Relaxed structures from a DFT study of interstitial H in amorphous InGaZnO4 (cooled at 270 K/ps)

They can include metastable forms and reference structures, such as a clean host or a free molecule. Learned potentials proposed many of the starting structures, and made any amorphous part.

A periodic cell (24 Ga, 1 H, 24 In, 96 O and 24 Zn atoms, charge -1), relaxed in HSE06:
169
Lattice="12.9061 0 0 0 12.9061 0 0 0 12.9061" pbc="T T T"
O 2.581 7.062 0.133
Zn 5.585 2.694 0.245
Zn 2.807 2.873 0.226
O 4.232 4.063 0.194
O 2.02 12.235 0.435
Zn 6.688 7.407 0.591
Ga 10.559 10.414 0.614
O 4.221 1.354 0.776
O 9.984 4.257 0.771
O 5.953 11.927 0.762
O 11.368 12.021 0.841
O 7.403 2.663 0.951
In 1.201 5.829 1.134
O 12.092 6.173 1.1
Zn 10.379 2.322 1.152
In 7.916 4.618 1.377
O 11.508 9.052 1.444
O 8.871 10.5 1.354
O 4.934 7.12 1.58
In 3.171 8.435 1.625
Zn 0.81 2.119 1.679
O 1.497 9.961 1.771
O 1.782 3.964 1.877
O 9.505 0.833 2.103
O 11.958 1.759 2.222
O 8.097 7.431 2.227
Zn 10.954 5.262 2.347
Zn 7.739 1.363 2.396
Ga 11.154 0.032 2.481
Ga 8.257 9.245 2.489
Ga 4.155 1.183 2.631
In 1.765 12.021 2.599
Zn 6.046 11.813 2.74
O 2.19 1.193 2.774
O 1.545 7.355 2.766
In 0.067 8.88 2.92
O 6.55 9.898 2.862
O 4.005 12.073 3.034
O 6.537 5.062 3.111
O 12.608 11.842 3.131
O 5.999 0.863 3.213
O 9.117 4.957 3.199
Ga 5.087 6.251 3.193
O 4.242 2.952 3.274
Ga 2.766 4.044 3.48
O 3.79 8.805 3.676
Ga 7.871 6.444 3.824
O 12.112 4.86 3.88
O 3.522 5.709 3.941
O 11.625 7.625 3.93
O 9.379 9.697 3.924
Zn 5.925 3.411 4.035
O 7.75 2.469 4.105
Ga 5.576 9.003 4.116
O 6.174 7.292 4.326
O 10.486 12.477 4.523
Ga 9.005 3.704 4.627
O 7.487 12.108 4.614
O 1.705 3.311 4.734
O 1.88 12.234 4.737
Zn 1.918 1.373 4.903
In 2.485 7.624 4.881
Ga 10.246 8.372 4.87
Ga 9.135 11.28 4.88
In 12.521 3.199 5.042
Ga 12.346 6.289 4.97
O 0.847 9.154 4.965
O 10.476 2.81 5.148
O 9.04 7.05 5.089
In 3.861 11.671 5.126
In 12.589 12.289 5.132
Ga 6.808 1.1 5.185
O 5.483 10.141 5.56
O 0.019 1.296 5.724
Zn 10.044 1.092 5.792
O 1.092 6.346 5.822
O 5.787 2.699 5.879
O 5.388 0.025 5.979
O 8.293 4.695 5.995
O 11.018 9.312 6.27
Ga 6.768 11.413 6.287
O 11.303 6.329 6.484
Ga 12.862 9.615 6.513
O 8.514 10.622 6.511
O 8.117 0.972 6.581
O 2.607 1.161 6.806
Ga 9.488 5.923 6.76
Zn 4.478 1.674 6.913
O 3.313 7.979 6.935
O 3.144 10.876 6.883
O 0.069 11.416 6.946
O 0.235 3.811 7.03
Zn 6.537 4.141 6.982
O 5.751 5.865 7.218
Ga 1.311 5.258 7.307
O 10.5 0.076 7.379
Zn 1.962 12.185 7.458
In 4.644 9.654 7.594
O 8.838 7.379 7.7
O 2.987 4.908 7.886
In 9.596 9.377 7.888
In 1.124 2.062 8.014
O 6.085 11.097 7.97
Zn 7.044 6.94 8.067
Zn 11.998 7.15 8.116
Ga 8.913 0.523 8.191
O 0.32 8.851 8.154
O 10.043 4.759 8.279
In 4.239 6.541 8.417
Zn 2.158 8.68 8.415
Zn 11.823 4.067 8.616
O 4.464 2.382 8.735
O 5.594 8.221 8.732
In 11.981 12.706 8.749
O 12.097 2.086 8.778
O 7.127 3.906 8.804
O 0.301 5.794 8.833
O 1.157 0.067 9.024
Ga 8.867 3.651 9.118
O 10.901 8.163 9.247
O 8.36 12.055 9.248
Ga 3.488 3.798 9.336
O 10.949 10.893 9.289
O 9.278 1.889 9.37
O 3.356 9.936 9.514
Ga 6.54 11.853 9.58
O 1.848 3.084 9.738
O 8.537 9.341 9.738
H 3.136 10.853 9.71
O 2.757 7.394 9.792
O 7.483 6.645 10.045
In 5.251 1.097 10.125
Zn 9.351 7.283 10.071
O 4.529 5.064 10.25
In 12.245 9.533 10.284
Ga 9.419 10.828 10.392
Zn 11.019 2.011 10.473
In 6.666 8.563 10.603
In 6.666 4.787 10.69
In 1.185 6.417 10.673
O 12.033 0.286 10.887
O 11.639 3.895 10.866
O 6.21 10.656 10.927
O 3.465 0.123 11.036
O 8.744 4.066 10.997
Zn 3.611 8.773 11.135
In 1.276 0.154 11.259
O 6.303 2.542 11.313
Zn 0.595 3.376 11.266
O 0.794 10.818 11.275
O 0.125 7.976 11.447
O 5.072 7.655 11.649
O 10.159 6.488 11.678
O 10.697 9.627 11.832
Zn 8.16 2.269 11.864
Ga 10.288 4.686 11.858
O 9.027 11.796 11.864
O 1.348 4.96 12.045
O 9.971 1.808 12.202
Zn 10.61 12.903 12.237
O 1.204 1.982 12.533
In 4.313 5.96 12.482
O 7.517 8.777 12.537
In 11.406 7.692 12.749
In 7.38 10.82 12.733
O 6.744 5.507 12.811
O 3.367 9.869 12.773
In 4.121 12.245 12.827
Ga 1.601 10.474 12.858

A periodic cell (24 Ga, 24 In, 96 O and 24 Zn atoms), relaxed in r2SCAN:
168
Lattice="12.9061 0 0 0 12.9061 0 0 0 12.9061" pbc="T T T"
Zn 2.56 3.229 0.037
O 2.569 6.992 0.148
Zn 5.507 2.6 0.238
O 4.227 4.027 0.156
O 2.099 12.243 0.194
Zn 6.801 7.427 0.622
O 4.25 1.21 0.686
Ga 10.675 10.372 0.729
O 9.981 4.192 0.834
O 5.959 11.852 0.762
O 11.39 12.031 0.819
O 7.349 2.64 0.947
O 12.044 6.056 1.066
Zn 10.429 2.286 1.232
In 1.161 5.873 1.232
O 8.925 10.499 1.309
In 7.893 4.582 1.408
O 11.609 8.988 1.435
O 4.995 7.154 1.547
In 3.196 8.43 1.597
Zn 0.809 2.107 1.656
O 1.582 10.013 1.741
O 1.746 3.967 1.858
O 9.517 0.732 2.046
O 8.139 7.519 2.231
O 11.984 1.682 2.304
Zn 7.766 1.309 2.364
Zn 10.927 5.248 2.392
Ga 4.159 1.151 2.549
Ga 8.273 9.335 2.545
Ga 11.173 12.868 2.548
In 1.851 11.99 2.587
O 2.163 1.167 2.707
O 1.508 7.428 2.783
Zn 5.967 11.839 2.752
O 6.571 9.967 2.917
In 0.103 9.062 3.009
O 6.532 5.138 3.087
O 12.601 11.628 3.143
O 6.034 0.882 3.176
O 4.242 2.932 3.183
O 9.111 4.999 3.238
Ga 5.082 6.346 3.212
O 4.005 12.153 3.181
Ga 2.786 4.04 3.437
O 3.816 8.712 3.644
Ga 7.875 6.499 3.804
Zn 5.931 3.441 3.913
O 12.112 4.887 3.894
O 3.516 5.716 3.894
O 11.676 7.683 3.938
O 9.454 9.792 3.921
O 7.783 2.537 3.998
Ga 5.543 9.09 4.162
O 6.198 7.369 4.337
O 10.555 12.537 4.573
O 1.685 3.334 4.676
Ga 9.03 3.704 4.662
O 1.822 12.231 4.698
O 7.555 12.197 4.65
Zn 1.895 1.402 4.82
Ga 10.274 8.417 4.848
In 2.483 7.627 4.906
Ga 9.183 11.352 4.941
Ga 12.371 6.323 4.977
Ga 6.875 1.179 5.138
In 12.529 3.211 5.071
O 9.047 7.107 5.081
O 0.892 9.214 5.059
O 10.502 2.796 5.183
In 12.671 12.243 5.173
In 3.73 12.013 5.458
O 5.356 10.25 5.569
O 0.025 1.284 5.806
O 5.844 2.833 5.771
Zn 10.135 1.094 5.943
O 1.103 6.331 5.854
O 5.513 0.138 6.047
O 8.386 4.694 6.077
Ga 6.718 11.438 6.236
O 11.031 9.285 6.287
O 8.171 1.305 6.524
O 11.325 6.328 6.505
O 8.496 10.654 6.524
O 2.746 1.282 6.604
Ga 12.861 9.64 6.595
Ga 9.504 6.025 6.719
Zn 4.507 1.905 6.76
O 3.302 8.021 6.936
Zn 6.606 4.159 6.98
O 12.752 11.412 7.038
O 0.224 3.771 7.074
O 5.776 5.87 7.183
Ga 1.313 5.214 7.339
O 3.216 11.238 7.262
In 4.561 9.701 7.648
O 10.215 12.891 7.576
O 8.834 7.46 7.696
O 3.024 4.882 7.838
In 1.209 1.841 7.926
In 9.65 9.44 7.884
O 6.134 11.046 7.95
Zn 7.037 7.011 7.957
Ga 8.679 0.801 8.213
Zn 11.997 7.085 8.181
O 0.305 8.785 8.21
In 4.251 6.536 8.391
O 10.084 5.011 8.498
Zn 2.164 8.674 8.501
O 4.589 2.423 8.63
Zn 11.854 3.998 8.636
O 5.637 8.234 8.729
In 11.967 12.612 8.696
O 12.193 1.942 8.778
O 7.146 3.833 8.817
O 0.329 5.755 8.893
Zn 2.891 11.852 9.101
Ga 8.904 3.778 9.183
O 1.248 0.001 9.318
O 7.322 0.158 9.343
O 9.412 2.05 9.323
Ga 3.525 3.769 9.285
O 10.819 8.12 9.299
O 10.973 10.767 9.306
O 3.261 9.953 9.511
Ga 6.971 11.253 9.518
O 8.349 9.902 9.555
O 1.902 3.007 9.653
Zn 9.513 6.753 9.832
O 2.807 7.324 9.793
In 5.588 1.234 9.928
O 7.557 6.586 9.958
O 4.552 5.034 10.228
In 12.374 9.4 10.212
Zn 11.017 1.924 10.466
In 6.724 8.423 10.607
O 4.123 12.805 10.566
In 6.649 4.775 10.698
Ga 9.715 10.548 10.66
O 11.623 3.817 10.814
In 1.309 6.334 10.752
O 11.751 0.127 10.88
Zn 3.747 8.866 11.011
O 6.122 10.568 10.966
Zn 0.581 3.312 11.077
O 8.734 4.093 11.068
O 6.361 2.531 11.327
O 0.666 10.747 11.342
In 0.871 0.096 11.444
O 0.138 7.868 11.459
O 10.206 6.385 11.643
O 5.092 7.657 11.646
O 8.872 11.83 11.621
Ga 10.336 4.593 11.928
O 10.719 9.597 11.892
Zn 8.179 2.317 11.965
O 1.374 4.799 12.084
O 9.981 1.841 12.252
Zn 10.356 12.885 12.346
O 1.083 1.984 12.505
O 7.676 8.72 12.451
In 4.396 5.972 12.558
In 4.239 12.209 12.575
In 11.405 7.607 12.746
O 3.44 9.838 12.734
In 7.381 10.763 12.729
O 6.748 5.529 12.816
Ga 1.686 10.432 12.797
